Relaxed structures from a DFT study of the gas-phase ligand exchange MoF6 + AlI3 → MoF5I + AlFI2

They can include metastable forms and fragments. Learned potentials proposed many of the starting structures.

A free molecule (5 F, 1 I and 1 Mo atoms, singlet), relaxed in ωB97X-D3(BJ):
7
pbc="F F F"
Mo -0.04 -0.065 0.003
F -1.005 -1.628 0.062
F 0.125 -0.294 -1.798
F -0.258 0.078 1.807
F 1.47 -1.052 0.264
F -1.607 0.83 -0.257
I 1.315 2.132 -0.081

The products' complex (1 Al, 6 F, 3 I and 1 Mo atoms, singlet), relaxed in ωB97X-D3(BJ):
11
pbc="F F F"
Mo 0.463 1.057 -0.538
F -0.94 0.178 0.896
F 1.488 0.728 0.931
F -0.223 2.426 0.433
F 1.91 0.515 -1.487
F 0.523 -1.131 -0.412
F 0.794 2.499 -1.605
Al -0.591 -1.558 0.896
I -1.477 0.439 -2.092
I -2.488 -2.854 0.059
I 0.539 -2.3 2.919

The reactants' complex (1 Al, 6 F, 3 I and 1 Mo atoms, singlet), relaxed in ωB97X-D3(BJ):
11
pbc="F F F"
Mo -0.328 0.963 1.083
F -2.053 0.483 0.871
F 0.052 -0.673 1.723
F -0.015 0.236 -0.679
F -0.677 2.524 0.244
F -0.617 1.648 2.711
F 1.423 1.388 1.111
Al 0.48 -1.393 -1.644
I -1.388 -2.807 -0.9
I 0.468 -0.589 -3.954
I 2.655 -1.781 -0.566

An intermediate (1 Al, 6 F, 3 I and 1 Mo atoms, singlet), relaxed in ωB97X-D3(BJ):
11
pbc="F F F"
Mo 0.432 1.179 -0.516
F -0.785 2.264 -1.346
F 0.699 -0.849 0.245
F 0.174 0.165 -2.007
F 1.229 2.821 -0.454
F 0.361 1.353 1.285
F 2.167 0.714 -0.762
Al -0.614 -1.863 0.825
I -0.959 -3.793 -0.619
I -2.153 0.102 0.1
I -0.551 -2.093 3.249
